Relaxed point defects in CdZn3Sn4N8 (P-4m2)

Each is one defect in a periodic cell, named by the atoms that it adds and removes. Nearby atoms may have rearranged, and its site needn't be the most stable one. Unless it was free, the lattice is the bulk crystal's, which may come from another functional.

N in place of one Sn atom (Cd4N33Sn15Zn12, charge +2, atomic moments summing to 0.7 μB), loosely relaxed in r2SCAN+rVV10:
64
Lattice="-6.794 -6.794 0 6.794 -6.794 0 0 -6.794 9.5876" pbc="T T T"
Zn -3.396 -6.849 0.019
Zn 0.01 -3.402 0.025
Zn 3.394 -3.401 0.005
Cd -6.674 -6.81 0.073
N -3.245 -5.125 0.962
N 3.437 -8.527 1.131
N -3.395 -8.553 1.151
N -0.012 -8.637 1.244
N 3.38 -5.091 1.166
N -0.027 -4.985 1.296
N 0.034 -1.806 1.308
N 0.272 -11.676 1.607
Sn 1.739 -8.355 2.225
N 0.999 -11.204 2.428
Sn -1.749 -8.499 2.385
Sn 5.097 -8.539 2.403
Sn -1.79 -5.105 2.404
Sn 1.673 -5.032 2.42
Sn -5.026 -8.454 2.469
Sn -1.919 -11.886 2.56
N 1.503 -10.505 3.244
N 1.923 -13.552 3.514
N -1.77 -6.814 3.539
N 1.837 -6.807 3.532
N -1.792 -13.625 3.569
N -1.707 -10.176 3.649
N 5.066 -10.212 3.626
N -5.066 -10.2 3.666
Cd 0.145 -13.544 4.711
Zn -3.397 -13.614 4.841
Zn -6.773 -10.19 4.792
Zn -3.397 -6.795 4.778
Cd 0.009 -6.797 4.816
Zn 3.635 -10.254 4.945
Zn -3.437 -10.166 4.853
Zn -0.259 -10.2 4.989
N -3.381 -11.887 5.945
N 3.374 -8.547 5.932
N 0.008 -15.378 6.035
N 3.423 -11.904 5.992
N -3.343 -8.501 5.991
N -0.003 -11.801 6.092
N 0.002 -8.602 6.097
N 0.009 -4.98 6.071
Sn -1.708 -15.319 7.158
Sn 1.738 -15.288 7.155
Sn -5.055 -11.864 7.183
Sn -1.733 -11.889 7.226
Sn 1.734 -11.867 7.209
Sn 5.106 -11.892 7.227
Sn 1.73 -8.539 7.22
Sn -1.713 -8.509 7.274
N -4.964 -13.586 8.312
N -1.828 -13.632 8.307
N 1.831 -13.595 8.336
N -1.712 -16.993 8.44
N 1.723 -16.972 8.414
N 5.063 -13.571 8.422
N -1.7 -10.212 8.467
N 1.717 -10.204 8.456
Zn 0.014 -16.777 9.392
Zn 3.418 -13.569 9.582
Cd -0.023 -13.53 9.556
Zn -3.415 -10.214 9.579

N in place of one Sn atom (Cd4N33Sn15Zn12, charge -2, atomic moments summing to 0.8 μB), loosely relaxed in r2SCAN+rVV10:
64
Lattice="-6.794 -6.794 0 6.794 -6.794 0 0 -6.794 9.5876" pbc="T T T"
Zn -0.003 -10.227 0.047
Zn -3.443 -6.856 0.032
Zn 3.379 -6.813 0.022
Zn 3.335 -3.382 0.026
Cd 0.075 -13.571 0.127
N -3.177 -5.121 0.92
N 3.327 -8.549 1.136
N 3.359 -5.095 1.122
N -0.051 -11.753 1.229
N -3.529 -8.529 1.225
N 0.009 -5.013 1.25
N -0.062 -1.917 1.22
N -0.061 -8.596 1.28
Sn -1.699 -11.876 2.328
Sn -1.801 -8.553 2.395
Sn 1.668 -8.59 2.41
Sn 5.022 -8.547 2.355
Sn -1.732 -5.083 2.353
Sn 1.722 -5.096 2.374
Sn -5.236 -8.467 2.556
N 2.135 -11.731 2.807
N -1.825 -13.608 3.491
N 2.264 -12.614 3.535
N -1.822 -6.806 3.511
N 1.807 -6.815 3.487
N -5.133 -10.289 3.649
N -1.772 -10.22 3.638
N 5.049 -10.221 3.623
N 1.682 -9.994 3.854
Cd 0.141 -13.672 4.559
Zn -3.451 -10.216 4.761
Zn -0.048 -10.231 4.753
Zn 3.407 -10.162 4.812
Cd 0.026 -6.813 4.776
Zn 3.388 -6.797 4.756
Zn -0.032 -3.459 4.776
Zn -3.186 -6.733 4.94
N -3.422 -11.889 5.935
N -3.416 -8.491 5.922
N -0.014 -15.407 6.009
N 0.007 -11.896 5.968
N 3.451 -11.838 6.019
N 3.395 -8.478 5.952
N -0.047 -8.626 6.06
N -0.029 -5.017 6.101
Sn -1.722 -11.915 7.132
Sn -1.724 -15.315 7.162
Sn 1.694 -15.325 7.158
Sn -5.076 -11.892 7.202
Sn 1.711 -11.892 7.156
Sn -1.74 -8.523 7.206
Sn 1.699 -8.537 7.154
Sn 5.09 -11.866 7.308
N -4.994 -13.63 8.302
N -1.83 -13.612 8.293
N 1.806 -13.61 8.295
N 1.694 -16.985 8.4
N 4.99 -13.625 8.371
N -1.731 -10.237 8.357
N 1.686 -10.218 8.386
N -1.749 -16.936 8.455
Zn -0.028 -10.239 9.541
Cd -0.021 -13.612 9.568
Zn -3.429 -10.223 9.565

Cd in place of one N atom (Cd5N31Sn16Zn12, charge +1), loosely relaxed in r2SCAN+rVV10:
64
Lattice="-6.794 -6.794 0 6.794 -6.794 0 0 -6.794 9.5876" pbc="T T T"
Zn 0.055 -10.192 0.01
Zn 3.358 -10.187 0.019
Zn -3.43 -6.815 0.001
Zn 3.369 -6.775 0
N -3.396 -8.527 1.097
N 3.386 -8.476 1.104
N -3.424 -5.108 1.101
N 3.383 -5.06 1.094
N 0.012 -11.814 1.213
N 0.041 -8.584 1.242
N -0.014 -4.963 1.22
N -0.001 -1.83 1.22
Sn -1.726 -11.892 2.309
Sn -5.065 -8.593 2.336
Sn -1.712 -8.495 2.316
Sn 5.067 -8.498 2.329
Sn -1.743 -5.091 2.327
Sn 1.716 -4.991 2.336
Sn 1.717 -12.031 2.412
Sn 1.753 -8.355 2.437
N 1.831 -13.775 3.521
N -1.817 -13.586 3.483
N -1.839 -10.195 3.523
N 5.182 -10.193 3.539
N -1.811 -6.797 3.482
N 1.829 -6.599 3.526
N -5.097 -10.189 3.624
Cd 1.674 -10.209 4.311
Cd 0.005 -13.601 4.747
Cd 0.006 -6.787 4.75
Zn -3.384 -13.552 4.766
Zn -6.726 -10.192 4.78
Zn -3.482 -10.189 4.778
Zn -3.381 -6.819 4.758
Zn -0.697 -10.21 5.043
Zn 4.049 -10.167 5.059
N -3.38 -11.861 5.946
N 3.434 -11.861 5.941
N -3.381 -8.512 5.936
N 3.453 -8.493 5.958
N -0.009 -15.399 6.058
N -0.044 -11.784 6.067
N -0.038 -8.617 6.051
N -0.011 -4.986 6.056
Sn 1.731 -15.319 7.161
Sn -5.067 -11.856 7.164
Sn 1.727 -11.861 7.179
Sn -1.765 -8.501 7.242
Sn 1.731 -8.524 7.169
Sn -1.674 -15.286 7.265
Sn -1.768 -11.881 7.26
Sn 5.111 -11.88 7.252
N -4.965 -13.595 8.258
N 1.83 -13.585 8.263
N 4.967 -13.594 8.348
N 1.722 -16.983 8.404
N -1.815 -13.577 8.372
N -1.738 -10.186 8.447
N 1.711 -10.19 8.4
N -1.68 -16.983 8.452
Zn -0.012 -10.189 9.542
Zn 3.405 -10.189 9.543
Cd 0.038 -6.825 9.548
Cd 0.051 -13.571 9.571

Cd in place of one N atom (Cd5N31Sn16Zn12, charge +3), loosely relaxed in r2SCAN+rVV10:
64
Lattice="-6.794 -6.794 0 6.794 -6.794 0 0 -6.794 9.5876" pbc="T T T"
Zn -0.001 -3.411 0.008
Zn 3.395 -3.411 0.018
Cd 0.038 -6.819 0.054
Zn 3.352 -6.804 0.065
N -3.308 -5.102 1.038
N -3.407 -8.513 1.141
N -0.059 -11.808 1.171
N 3.387 -8.55 1.168
N 3.378 -5.09 1.158
N 0.019 -8.654 1.308
N 0.019 -4.992 1.274
N 0.009 -1.818 1.261
Sn 1.736 -12.136 2.016
Sn -1.744 -11.895 2.374
Sn -5.068 -8.588 2.386
Sn 1.735 -8.571 2.427
Sn -1.74 -8.511 2.369
Sn 5.084 -8.511 2.371
Sn -1.701 -5.096 2.378
Sn 1.728 -5.115 2.41
N -1.82 -13.598 3.516
N 1.816 -13.588 3.486
N -1.825 -6.802 3.513
N -5.083 -10.229 3.639
N -1.823 -10.203 3.577
N 5.18 -10.2 3.581
N 1.824 -6.845 3.554
Cd 1.695 -10.837 4.423
Zn -3.381 -13.578 4.81
Cd -0.02 -13.619 4.78
Zn -6.719 -10.204 4.806
Zn -3.472 -10.202 4.816
Zn -3.377 -6.82 4.787
Cd -0.013 -6.769 4.786
Zn -0.625 -10.053 5.047
Zn 4.009 -10.068 5.063
N 3.353 -11.835 5.928
N -3.404 -8.503 5.939
N -3.384 -11.878 5.956
N 0.051 -11.729 6.026
N 3.432 -8.471 6
N -0.003 -15.403 6.061
N -0.04 -8.552 6.115
N -0.01 -4.982 6.082
Sn 1.721 -15.333 7.184
Sn -5.064 -11.874 7.195
Sn -1.731 -11.856 7.215
Sn 5.084 -11.852 7.235
Sn 1.726 -8.538 7.209
Sn -1.672 -15.279 7.262
Sn 1.727 -11.884 7.307
Sn -1.786 -8.477 7.25
N -4.968 -13.603 8.312
N -1.754 -13.556 8.345
N 1.815 -13.629 8.335
N 4.897 -13.558 8.348
N 1.717 -16.995 8.432
N -1.694 -10.178 8.433
N -1.726 -16.971 8.454
N 1.712 -10.188 8.464
Zn -3.363 -13.661 9.534
Zn -3.387 -10.172 9.548
Cd -0.037 -6.882 9.501
Zn 0.007 -16.97 9.553

Cd in place of one N atom (Cd5N31Sn16Zn12, charge +2, atomic moments summing to 0.7 μB), loosely relaxed in r2SCAN+rVV10:
64
Lattice="-6.794 -6.794 0 6.794 -6.794 0 0 -6.794 9.5876" pbc="T T T"
N -3.407 -8.515 1.107
N 3.399 -8.496 1.101
N -3.393 -5.093 1.093
N 3.384 -5.069 1.107
N 0.004 -11.795 1.227
N 0.012 -8.597 1.234
N 0.004 -4.971 1.227
N 0.005 -1.819 1.229
Sn 1.735 -12.02 2.324
Sn -1.737 -11.889 2.328
Sn -1.733 -8.494 2.328
Sn 5.077 -8.497 2.337
Sn 1.737 -8.376 2.343
Sn -1.719 -5.089 2.335
Sn -5.067 -8.57 2.352
Sn 1.724 -5.02 2.352
N 1.825 -13.698 3.521
N -1.822 -13.588 3.489
N -1.84 -10.192 3.531
N 5.19 -10.19 3.54
N -1.817 -6.793 3.485
N 1.82 -6.686 3.521
N -5.089 -10.192 3.621
Cd 1.686 -10.219 4.377
Zn -3.386 -13.563 4.772
Cd -0.008 -13.6 4.759
Zn -6.718 -10.191 4.783
Zn -3.481 -10.19 4.789
Zn -3.378 -6.813 4.77
Cd -0.009 -6.781 4.761
Zn -0.707 -10.19 5.051
Zn 4.074 -10.18 5.066
N -3.382 -11.87 5.938
N 3.418 -11.859 5.937
N -3.382 -8.507 5.934
N 3.426 -8.51 5.942
N -0.011 -15.398 6.055
N -0.018 -11.767 6.051
N -0.022 -8.613 6.052
N -0.012 -4.983 6.056
Sn 1.729 -15.321 7.162
Sn -5.067 -11.855 7.164
Sn -1.761 -11.879 7.24
Sn 1.73 -11.862 7.203
Sn 5.106 -11.877 7.247
Sn -1.762 -8.499 7.239
Sn 1.73 -8.522 7.196
Sn -1.684 -15.293 7.251
N -4.967 -13.586 8.27
N 1.828 -13.593 8.274
N 4.969 -13.59 8.347
N -1.698 -16.983 8.448
N 1.719 -16.985 8.406
N -1.818 -13.581 8.351
N -1.719 -10.188 8.437
N 1.712 -10.19 8.417
Zn 0.036 -16.989 9.573
Zn 3.376 -16.983 9.573
Zn -3.421 -13.611 9.579
Cd 0.036 -13.568 9.561
Zn 3.374 -13.567 9.585
Zn -0.004 -10.187 9.555
Zn 3.399 -10.188 9.561
Cd 0.031 -6.819 9.55

Cd in place of one Sn atom (Cd5N32Sn15Zn12, charge -2), relaxed in r2SCAN+rVV10:
64
Lattice="-6.794 -6.794 0 6.794 -6.794 0 0 -6.794 9.5876" pbc="T T T"
Cd 0.022 -13.579 0.033
Zn -3.381 -6.798 0.023
Zn 3.39 -6.798 0.015
Zn -3.393 -3.417 0.019
N -3.28 -5.1 1.039
N 3.361 -5.081 1.138
N -0.127 -11.749 1.172
N -3.398 -8.531 1.151
N 3.391 -8.507 1.153
N 0.004 -8.585 1.27
N 0.012 -4.978 1.272
N 0.008 -1.832 1.28
Sn -1.734 -11.856 2.361
Cd 1.725 -11.86 2.389
Sn -5.059 -8.529 2.432
Sn -1.725 -8.522 2.395
Sn 1.725 -8.543 2.428
Sn 5.066 -8.524 2.395
Sn -1.754 -5.07 2.363
Sn 1.721 -5.073 2.394
N -1.835 -13.583 3.511
N -1.8 -6.792 3.52
N 1.819 -6.779 3.52
N 1.843 -13.711 3.615
N -1.733 -10.192 3.642
N 5.083 -10.198 3.639
N -5.083 -10.229 3.653
N 1.691 -10.071 3.75
Cd 0.011 -13.565 4.751
Zn -3.403 -10.198 4.796
Zn -0.002 -10.172 4.771
Zn 3.377 -10.188 4.77
Zn -3.391 -6.806 4.795
Cd 0.009 -6.786 4.785
Zn 3.391 -6.79 4.794
Zn -0.002 -3.402 4.78
N 3.412 -11.873 5.948
N 3.402 -8.496 5.945
N -3.401 -11.876 5.963
N -3.382 -8.527 5.965
N -0.001 -15.403 6.053
N -0.012 -11.765 6.063
N -0.013 -8.583 6.083
N 0.003 -4.98 6.084
Sn -1.723 -15.31 7.169
Sn 1.726 -15.312 7.174
Sn -5.064 -11.865 7.215
Sn -1.726 -11.86 7.201
Sn 1.728 -11.861 7.165
Sn 5.069 -11.862 7.207
Sn -1.725 -8.514 7.207
Sn 1.73 -8.521 7.176
N -4.968 -13.603 8.317
N -1.799 -13.6 8.296
N 1.817 -13.585 8.299
N 4.973 -13.588 8.328
N -1.732 -16.967 8.414
N 1.715 -16.97 8.431
N -1.698 -10.183 8.43
N 1.714 -10.195 8.415
Zn -0.009 -16.977 9.583
Cd 0.003 -13.575 9.585
Zn 0.006 -10.198 9.584
Zn 3.393 -10.197 9.581

Cd in place of one Sn atom (Cd5N32Sn15Zn12, charge -1, atomic moments summing to 0.8 μB), relaxed in r2SCAN+rVV10:
64
Lattice="-6.794 -6.794 0 6.794 -6.794 0 0 -6.794 9.5876" pbc="T T T"
Cd 0.023 -13.577 0.024
Zn 3.389 -10.211 0.024
Zn -3.376 -6.801 0.01
Zn 3.388 -6.799 0.021
N -3.393 -8.527 1.144
N -3.29 -5.113 1.052
N 3.361 -5.079 1.139
N -0.116 -11.748 1.179
N 3.387 -8.515 1.159
N 0.003 -8.596 1.266
N 0.007 -4.975 1.269
N 0.005 -1.825 1.274
Cd 1.718 -11.854 2.393
Sn -1.738 -11.847 2.364
Sn -5.056 -8.54 2.407
Sn -1.723 -8.521 2.397
Sn 1.719 -8.546 2.43
Sn 5.066 -8.52 2.398
Sn -1.743 -5.072 2.378
Sn 1.718 -5.074 2.393
N -1.827 -13.576 3.511
N -1.801 -6.793 3.524
N 1.817 -6.781 3.523
N 1.857 -13.709 3.61
N -1.734 -10.188 3.644
N 5.079 -10.195 3.64
N -5.083 -10.217 3.65
N 1.691 -10.083 3.75
Zn -3.401 -13.583 4.795
Cd 0.01 -13.556 4.75
Zn -3.402 -10.197 4.798
Zn -0.004 -10.168 4.775
Zn 3.377 -10.193 4.775
Zn -3.379 -6.807 4.808
Cd 0.009 -6.792 4.793
Zn -0.004 -3.404 4.777
N 3.41 -11.874 5.95
N 3.401 -8.496 5.941
N 0.007 -15.394 6.036
N -3.401 -11.874 5.958
N -3.386 -8.525 5.965
N -0.008 -11.766 6.058
N -0.02 -8.592 6.089
N 0.002 -4.978 6.076
Sn -1.721 -15.306 7.162
Sn 1.725 -15.311 7.181
Sn -5.067 -11.867 7.207
Sn -1.725 -11.861 7.195
Sn 1.728 -11.863 7.172
Sn 5.07 -11.865 7.205
Sn -1.729 -8.512 7.217
Sn 1.729 -8.52 7.176
N -4.967 -13.601 8.316
N -1.796 -13.597 8.294
N 1.817 -13.587 8.306
N 4.972 -13.586 8.335
N -1.726 -16.965 8.408
N 1.715 -16.975 8.432
N -1.711 -10.193 8.443
N 1.714 -10.193 8.417
Zn -0.011 -16.976 9.574
Cd 0.004 -13.578 9.586
Zn 0.007 -10.196 9.578
Zn 3.396 -10.196 9.576

Sn in place of one N atom (Cd4N31Sn17Zn12, charge +1), loosely relaxed in r2SCAN+rVV10:
64
Lattice="-6.794 -6.794 0 6.794 -6.794 0 0 -6.794 9.5876" pbc="T T T"
Zn 3.361 -10.19 0.003
N -3.415 -8.546 1.121
N 3.406 -8.457 1.054
N -3.389 -5.126 1.058
N 3.378 -5.041 1.118
N -0.01 -11.817 1.191
N -0.008 -8.571 1.186
N 0.005 -4.948 1.245
N 0.006 -1.848 1.246
Sn 1.736 -12.011 2.294
Sn -1.726 -11.881 2.32
Sn -1.723 -8.503 2.319
Sn 5.058 -8.495 2.319
Sn 1.736 -8.372 2.291
Sn -1.736 -5.092 2.32
Sn -5.069 -8.577 2.373
Sn 1.724 -5.009 2.37
N 1.833 -13.698 3.502
N -1.816 -13.585 3.472
N 5.107 -10.19 3.544
N -1.809 -6.798 3.469
N 1.829 -6.684 3.496
N -1.762 -10.191 3.558
N -5.09 -10.191 3.65
Sn 1.699 -10.195 4.225
Cd 0 -13.595 4.745
Cd 0.002 -6.787 4.745
Zn -3.377 -13.556 4.762
Zn -6.743 -10.193 4.79
Zn -3.455 -10.19 4.798
Zn -3.366 -6.82 4.762
Zn -0.661 -10.192 5.145
Zn 4.048 -10.185 5.136
N -3.391 -11.866 5.946
N -3.389 -8.512 5.944
N 3.506 -11.922 5.978
N 3.506 -8.453 5.978
N -0.007 -15.397 6.053
N -0.114 -11.842 6.119
N -0.111 -8.541 6.118
N -0.005 -4.986 6.054
Sn 1.728 -11.839 7.113
Sn 1.729 -8.541 7.115
Sn 1.724 -15.314 7.165
Sn -5.071 -11.863 7.169
Sn -1.655 -15.278 7.283
Sn -1.807 -11.901 7.295
Sn 5.14 -11.898 7.283
Sn -1.805 -8.482 7.293
N -4.962 -13.616 8.242
N 1.83 -13.561 8.236
N 1.713 -16.985 8.407
N -1.815 -13.595 8.411
N 4.979 -13.581 8.408
N 1.711 -10.191 8.371
N -1.694 -16.985 8.451
N -1.733 -10.191 8.463
Zn 0.011 -10.192 9.534
Zn 3.384 -10.19 9.535
Zn 0.03 -16.99 9.576
Zn -3.436 -13.652 9.581
Cd 0.067 -13.526 9.553
Zn 3.355 -13.521 9.574
Cd 0.065 -6.859 9.553

Sn in place of one N atom (Cd4N31Sn17Zn12, charge +3), loosely relaxed in r2SCAN+rVV10:
64
Lattice="-6.794 -6.794 0 6.794 -6.794 0 0 -6.794 9.5876" pbc="T T T"
Cd 0.052 -6.819 0.07
Zn 3.349 -6.786 0.056
N -3.373 -8.52 1.058
N -3.37 -5.108 1.067
N 3.377 -5.081 1.141
N -0.033 -11.831 1.179
N 3.379 -8.542 1.158
N -0.002 -1.821 1.17
N 0.06 -8.67 1.319
N -0.001 -4.979 1.261
Sn 1.713 -12.203 2.185
Sn -1.728 -11.89 2.345
Sn -5.06 -8.679 2.277
Sn -1.739 -8.497 2.325
Sn 5.108 -8.489 2.319
Sn -1.734 -5.091 2.354
Sn 1.719 -5.092 2.384
Sn 1.757 -8.455 2.465
N 1.806 -13.835 3.445
N -1.816 -13.595 3.493
N -1.813 -10.184 3.546
N 5.172 -10.178 3.546
N -1.829 -6.801 3.493
N -5.089 -10.244 3.61
N 1.836 -6.749 3.576
Sn 1.718 -10.75 4.438
Cd 0.01 -13.642 4.732
Zn -3.428 -6.879 4.713
Zn -3.356 -13.532 4.803
Zn -6.713 -10.175 4.775
Zn -3.481 -10.178 4.776
Cd -0.023 -6.748 4.769
Zn -0.659 -9.905 5.017
Zn 4.052 -9.856 5.014
N 3.263 -11.789 5.82
N -3.376 -11.835 5.932
N 0.119 -11.68 5.923
N -3.404 -8.497 5.933
N -0.009 -4.951 6.048
N -0.015 -15.386 6.063
N 3.479 -8.377 6.068
N -0.071 -8.486 6.163
Sn 1.718 -15.338 7.165
Sn -5.062 -11.864 7.171
Sn -1.723 -11.804 7.17
Sn 5.074 -11.794 7.171
Sn 1.728 -8.52 7.201
Sn -1.641 -15.222 7.314
Sn 1.724 -11.89 7.31
Sn -1.817 -8.433 7.272
N -4.961 -13.585 8.288
N 1.809 -13.634 8.322
N -1.722 -13.468 8.348
N 4.865 -13.486 8.31
N -1.695 -16.955 8.442
N 1.72 -16.993 8.409
N -1.723 -10.159 8.418
N 1.71 -10.188 8.442
Zn -3.375 -13.601 9.53
Cd -0.034 -6.829 9.465
Zn 0.046 -17.01 9.573
Zn 3.373 -16.996 9.573
Zn -0.028 -10.218 9.554
Zn 3.418 -10.218 9.565

Sn in place of one N atom (Cd4N31Sn17Zn12, charge +5), loosely relaxed in r2SCAN+rVV10:
64
Lattice="-6.794 -6.794 0 6.794 -6.794 0 0 -6.794 9.5876" pbc="T T T"
Zn -3.394 -10.151 0.036
Cd -0.021 -6.761 0.048
Zn 3.393 -6.748 0.046
Zn -0.011 -3.366 0.017
N -3.252 -5.06 0.989
N -0.098 -11.767 1.111
N 3.431 -8.544 1.113
N -3.409 -8.455 1.164
N 3.381 -5.05 1.151
N 0.003 -8.652 1.269
N 0.011 -4.947 1.276
N 0.023 -1.763 1.273
Sn 1.732 -12.142 1.767
Sn 1.745 -8.356 2.241
Sn -1.742 -11.875 2.365
Sn -5.067 -8.531 2.404
Sn -1.733 -8.501 2.375
Sn 5.09 -8.503 2.364
Sn -1.7 -5.078 2.386
Sn 1.729 -5.021 2.395
N -1.854 -13.584 3.486
N 1.799 -13.411 3.484
N -1.811 -6.79 3.506
N 1.824 -6.78 3.517
N -1.776 -10.192 3.581
N 5.142 -10.185 3.587
N -5.079 -10.161 3.654
Sn 1.702 -11.393 4.495
Cd -0.136 -13.735 4.781
Zn -3.401 -13.544 4.793
Zn -6.737 -10.199 4.799
Zn -3.444 -10.188 4.805
Zn -3.293 -6.904 4.797
Cd 0.009 -6.753 4.772
Zn -0.509 -9.979 4.981
Zn 3.892 -9.966 4.985
N -3.383 -11.858 5.93
N 3.273 -11.84 5.927
N -3.411 -8.51 5.943
N 0.147 -11.76 6.003
N 3.408 -8.421 5.991
N 0 -15.428 6.084
N -0.018 -8.524 6.107
N -0.006 -4.972 6.06
Sn -1.693 -15.267 7.237
Sn 1.723 -15.317 7.196
Sn -5.06 -11.858 7.18
Sn -1.727 -11.833 7.167
Sn 5.095 -11.818 7.201
Sn -1.77 -8.462 7.214
Sn 1.725 -8.507 7.213
Sn 1.732 -11.873 7.447
N -4.972 -13.572 8.326
N -1.748 -13.53 8.296
N 4.872 -13.531 8.288
N 1.723 -16.988 8.425
N -1.76 -16.95 8.429
N 1.804 -13.644 8.396
N -1.654 -10.165 8.385
N 1.709 -10.135 8.499
Cd -0.084 -6.882 9.45
Zn -0.013 -16.943 9.487
Zn -3.334 -13.65 9.495
Zn -3.349 -10.152 9.477

Sn in place of one N atom (Cd4N31Sn17Zn12, charge -1), loosely relaxed in r2SCAN+rVV10:
64
Lattice="-6.794 -6.794 0 6.794 -6.794 0 0 -6.794 9.5876" pbc="T T T"
Zn 3.371 -10.189 0.024
N 3.447 -8.432 1.041
N -3.346 -5.153 1.041
N -3.405 -8.548 1.128
N 3.39 -5.036 1.128
N -0.025 -11.83 1.173
N -0.025 -8.556 1.171
N 0.014 -4.951 1.241
N 0.014 -1.846 1.243
Sn 1.752 -12.044 2.253
Sn -1.715 -8.519 2.349
Sn 5.072 -8.509 2.347
Sn 1.75 -8.34 2.253
Sn -1.721 -5.078 2.346
Sn -1.716 -11.865 2.351
Sn -5.063 -8.592 2.373
Sn 1.731 -4.995 2.371
N 1.837 -13.714 3.499
N -1.808 -13.586 3.488
N -1.802 -6.796 3.483
N 1.829 -6.669 3.493
N -1.868 -10.191 3.583
N 5.223 -10.19 3.572
N -5.095 -10.191 3.659
Sn 1.644 -10.19 4.085
Zn -3.385 -13.563 4.771
Cd 0.014 -13.563 4.757
Zn -6.735 -10.19 4.808
Zn -3.469 -10.19 4.819
Zn -3.369 -6.812 4.772
Cd 0.014 -6.819 4.758
Zn 3.885 -10.19 4.986
Zn -0.538 -10.195 5.069
N -3.408 -11.869 5.964
N 3.5 -11.924 5.985
N -3.406 -8.509 5.961
N 3.497 -8.454 5.982
N 0.007 -15.389 6.06
N 0.006 -4.993 6.061
N -0.131 -11.861 6.177
N -0.132 -8.526 6.173
Sn 1.723 -11.841 7.108
Sn 1.722 -8.54 7.106
Sn 1.719 -15.306 7.192
Sn -5.076 -11.87 7.193
Sn -1.669 -15.286 7.253
Sn -1.816 -11.898 7.303
Sn 5.126 -11.892 7.257
Sn -1.816 -8.486 7.303
N -4.959 -13.623 8.262
N 1.834 -13.554 8.262
N -1.694 -16.985 8.439
N 1.714 -16.985 8.426
N -1.819 -13.611 8.397
N 4.975 -13.568 8.399
N 1.718 -10.19 8.373
N -1.74 -10.191 8.474
Cd 0.045 -13.521 9.544
Zn 0.014 -10.192 9.533
Zn 3.395 -10.189 9.536
Cd 0.046 -6.864 9.544
Zn 0.014 -16.987 9.58
Zn -3.414 -13.675 9.573
Zn 3.377 -13.499 9.574

Sn in place of one N atom (Cd4N31Sn17Zn12, charge +2, atomic moments summing to 0.8 μB), loosely relaxed in r2SCAN+rVV10:
64
Lattice="-6.794 -6.794 0 6.794 -6.794 0 0 -6.794 9.5876" pbc="T T T"
N 3.423 -8.469 1.046
N -3.37 -5.116 1.048
N -3.419 -8.536 1.13
N 3.374 -5.05 1.129
N -0.022 -11.802 1.189
N -0.021 -8.583 1.186
N 0.014 -4.956 1.249
N 0.014 -1.838 1.25
Sn 1.738 -11.992 2.228
Sn 1.736 -8.39 2.227
Sn -1.734 -11.884 2.333
Sn -1.731 -8.501 2.332
Sn 5.069 -8.493 2.325
Sn -1.725 -5.094 2.325
Sn -5.07 -8.556 2.381
Sn 1.724 -5.03 2.379
N -1.821 -13.587 3.478
N 1.829 -13.633 3.502
N 5.124 -10.19 3.539
N -1.813 -6.795 3.474
N 1.824 -6.749 3.498
N -5.084 -10.191 3.644
N -1.775 -10.192 3.557
Sn 1.706 -10.193 4.322
Zn -3.377 -13.562 4.769
Cd -0.01 -13.6 4.751
Zn -6.731 -10.192 4.789
Zn -3.461 -10.189 4.806
Zn -3.365 -6.817 4.768
Cd -0.01 -6.782 4.754
Zn -0.689 -10.192 5.142
Zn 4.089 -10.19 5.133
N -3.393 -11.872 5.942
N -3.39 -8.506 5.94
N -0.006 -15.399 6.049
N 3.485 -11.913 5.969
N 3.485 -8.466 5.968
N -0.098 -11.834 6.108
N -0.097 -8.549 6.108
N -0.006 -4.984 6.052
Sn 1.724 -11.847 7.144
Sn 1.725 -8.535 7.144
Sn 1.723 -15.314 7.165
Sn -5.071 -11.863 7.169
Sn -1.658 -15.284 7.273
Sn -1.802 -11.901 7.284
Sn 5.136 -11.894 7.274
Sn -1.801 -8.48 7.284
N -4.962 -13.608 8.256
N 1.828 -13.57 8.252
N -1.709 -16.985 8.449
N 1.712 -16.984 8.406
N -1.814 -13.602 8.397
N 4.978 -13.575 8.399
N 1.713 -10.191 8.388
N -1.718 -10.191 8.452
Zn 0.014 -10.19 9.544
Zn 3.38 -10.189 9.55
Zn 0.017 -16.987 9.554
Zn 3.377 -16.984 9.564
Zn -3.426 -13.655 9.575
Cd 0.056 -13.526 9.551
Zn 3.361 -13.519 9.572
Cd 0.056 -6.857 9.551

Sn in place of one N atom (Cd4N31Sn17Zn12, charge +4, atomic moments summing to 0.7 μB), loosely relaxed in r2SCAN+rVV10:
64
Lattice="-6.794 -6.794 0 6.794 -6.794 0 0 -6.794 9.5876" pbc="T T T"
Zn -3.389 -10.14 0.033
Zn -0.017 -3.356 0.018
Cd -0.005 -6.767 0.057
Zn 3.394 -6.751 0.057
N -3.247 -5.063 0.975
N -0.101 -11.765 1.103
N 3.433 -8.499 1.082
N 3.385 -5.035 1.14
N -0.01 -8.621 1.24
N -3.412 -8.453 1.167
N 0.012 -4.937 1.268
N 0.016 -1.764 1.281
Sn 1.74 -12.014 1.809
Sn 1.751 -8.543 2.315
Sn 5.063 -8.493 2.345
Sn -1.744 -11.868 2.359
Sn -5.07 -8.515 2.4
Sn -1.718 -8.495 2.358
Sn -1.697 -5.075 2.377
Sn 1.731 -5.06 2.386
N -1.846 -13.575 3.485
N 1.805 -13.393 3.463
N -1.809 -6.785 3.504
N 1.828 -6.817 3.473
N -5.081 -10.169 3.633
N -1.775 -10.186 3.58
N 5.134 -10.179 3.581
Sn 1.695 -11.402 4.552
Cd 0.036 -6.763 4.747
Cd -0.127 -13.728 4.775
Zn -6.736 -10.205 4.785
Zn -3.453 -10.192 4.794
Zn -3.293 -6.898 4.79
Zn 3.374 -6.752 4.768
Zn -0.515 -10.006 4.992
Zn 3.889 -9.98 4.987
N -3.388 -11.862 5.927
N -3.411 -8.51 5.938
N 3.296 -11.852 5.965
N 3.411 -8.422 5.983
N 0.003 -15.431 6.075
N 0.108 -11.783 6.058
N -0.021 -8.53 6.097
N -0.004 -4.979 6.051
Sn -1.692 -15.263 7.233
Sn 1.724 -15.317 7.197
Sn -5.062 -11.858 7.176
Sn -1.744 -11.841 7.187
Sn 5.103 -11.825 7.207
Sn -1.769 -8.458 7.216
Sn 1.724 -8.505 7.201
Sn 1.728 -11.87 7.469
N -4.971 -13.574 8.316
N -1.756 -13.539 8.308
N 4.893 -13.533 8.298
N 1.723 -16.99 8.424
N -1.758 -16.947 8.419
N 1.813 -13.646 8.392
N -1.659 -10.16 8.384
N 1.708 -10.122 8.501
Zn -0.023 -16.92 9.493
Zn -3.345 -13.65 9.507
Zn -3.346 -10.124 9.491
Cd -0.063 -6.877 9.471
